Relaxed crystal structures

Na2TiGeO5 (Ima2), relaxed in r2SCAN:
{"group": "Ima2", "cell": {"a": 13.845, "b": 5.621, "c": 5.386}, "sites": [["Na", "8c", 0.107, 0.0339, 0.495], ["Ti", "4a", 0, 0, 0.9925], ["Ge", "4b", 0.25, 0.9217, 0.9726], ["O", "8c", 0.9852, 0.257, 0.274], ["O", "8c", 0.1446, 0.0687, 0.0419], ["O", "4b", 0.25, 0.8541, 0.6439]]}

Na2TiO3 (C2/c), relaxed in r2SCAN:
{"group": "C2/c", "cell": {"a": 5.607, "b": 10.882, "c": 5.312, "beta": 101.02}, "sites": [["Na", "4e", 0, 0.7538, 0.25], ["Na", "4e", 0, 0.4221, 0.25], ["Ti", "4e", 0, 0.0559, 0.25], ["O", "4e", 0, 0.219, 0.25], ["O", "8f", 0.2141, 0.038, -0.0073]]}

Li2TiSiO5 (Pmn21), relaxed in r2SCAN:
{"group": "Pmn2_1", "cell": {"a": 6.426, "b": 4.396, "c": 6.426}, "sites": [["Li", "4b", 0.2457, 0.5078, 0.012], ["Ti", "2a", 0, 0.0965, 0.256], ["Si", "2a", 0, -0.0001, 0.7569], ["O", "4b", 0.2949, 0.2176, 0.2575], ["O", "2a", 0, 0.2165, 0.5514], ["O", "2a", 0, 0.2186, 0.9616], ["O", "2a", 0, 0.7083, 0.2505]]}

RbLiTiO3 (Cmcm), relaxed in PBEsol:
{"group": "Cmcm", "cell": {"a": 5.587, "b": 10.251, "c": 5.457}, "sites": [["Rb", "4c", 0, 0.7309, 0.25], ["Li", "4c", 0, 0.43, 0.25], ["Ti", "4c", 0, 0.0552, 0.25], ["O", "4c", 0, 0.2258, 0.25], ["O", "8e", 0.2293, 0, 0]]}
